Relaxed surfaces of Ca4InO (Cmcm)

Miller indices refer to the conventional cell with roughly a = 4.8 Å, b = 18.1 Å, c = 6.7 Å. A slab's termination, or an adsorbate's site, needn't be the most stable one. Unless it was free, the lattice is the bulk crystal's, which may come from another functional.

A (010) slab with N added as an adsorbate (8 Ca, 2 In, 1 N and 2 O atoms), relaxed in RPBE with the first 7 atoms held:
13
Lattice="5.0837 0 0 0 6.8097 0 0 0 21.5625" pbc="T T F"
Ca 0 0.018 6.123
Ca 0 3.387 6.123
In 2.542 5.107 7.633
O 0 1.702 7.765
Ca 2.542 1.702 7.936
Ca 0 0 9.531
Ca 0 3.405 9.531
O 5.003 5.107 11.088
In 2.605 1.706 11.234
Ca 2.623 5.112 11.333
Ca 0.363 3.566 13.08
Ca 0.368 6.668 13.088
N 1.849 5.116 13.43

A (010) slab with N added as an adsorbate (8 Ca, 2 In, 1 N and 2 O atoms), relaxed in RPBE with the first 7 atoms held:
13
Lattice="5.0837 0 0 0 6.8097 0 0 0 21.5625" pbc="T T F"
Ca 0 0.018 6.123
Ca 0 3.387 6.123
In 2.542 5.107 7.633
O 0 1.702 7.765
Ca 2.542 1.702 7.936
Ca 0 0 9.531
Ca 0 3.405 9.531
O 0 5.118 11.264
Ca 2.542 5.249 11.262
In 2.542 1.812 11.516
Ca 0 3.577 12.909
N 2.542 6.795 12.854
Ca 0 0.069 13.013

A (010) slab with N added as an adsorbate (8 Ca, 2 In, 1 N and 2 O atoms), relaxed in RPBE with the first 7 atoms held:
13
Lattice="5.0837 0 0 0 6.8097 0 0 0 21.5625" pbc="T T F"
Ca 0 0.018 6.123
Ca 0 3.387 6.123
In 2.542 5.107 7.633
O 0 1.702 7.765
Ca 2.542 1.702 7.936
Ca 0 0 9.531
Ca 0 3.405 9.531
Ca 2.546 5.107 11.073
O 5.056 5.107 11.245
In 2.535 1.702 11.321
N 5.048 1.702 11.297
Ca 5.079 0.055 12.813
Ca 5.079 3.35 12.813

A (010) slab (8 Ca, 2 In and 2 O atoms), relaxed in RPBE with the first 7 atoms held:
12
Lattice="5.0837 0 0 0 6.8097 0 0 0 21.5625" pbc="T T F"
Ca 0 0.018 6.123
Ca 0 3.387 6.123
In 2.542 5.107 7.633
O 0 1.702 7.765
Ca 2.542 1.702 7.936
Ca 0 0 9.531
Ca 0 3.405 9.531
Ca 2.54 5.107 11.123
O 5.077 5.106 11.291
In 2.535 1.702 11.43
Ca 5.08 3.424 12.938
Ca 5.08 6.79 12.939

A (130) slab (24 Ca, 6 In and 6 O atoms), relaxed in r2SCAN+rVV10 with the first 14 atoms held:
36
Lattice="6.8195 0 0 0 11.5912 0 0 0 26.5214" pbc="T T F"
Ca 0 8.207 11.344
Ca 3.41 8.207 11.344
In 5.115 5.054 11.971
Ca 1.705 5.385 12.263
O 5.115 9.414 12.408
Ca 0.034 2.392 13.032
Ca 3.376 2.392 13.032
Ca 3.444 10.639 13.49
Ca 6.785 10.639 13.49
O 1.705 3.618 14.113
Ca 5.115 7.647 14.259
In 1.705 7.977 14.55
Ca 0 4.824 15.178
Ca 3.41 4.824 15.178
Ca 5.505 11.519 7.122
In 5.15 8.61 8.432
Ca 1.844 9.676 8.411
O 4.94 1.155 8.781
Ca 2.957 2.036 8.877
Ca 0.231 6.075 8.909
Ca 3.506 5.858 9.205
Ca 6.342 2.594 9.633
O 1.756 6.865 10.39
Ca 5.039 11.145 10.445
In 1.6 0.112 11.029
In 5.009 1.328 15.492
Ca 1.629 1.886 16.076
O 5.166 6.166 16.131
Ca 2.933 10.437 16.888
Ca 0.097 7.173 17.316
Ca 3.641 6.956 17.612
Ca 6.366 10.996 17.645
O 1.53 0.285 17.74
Ca 5.253 3.356 18.11
In 1.74 4.422 18.089
Ca 2.095 1.512 19.4
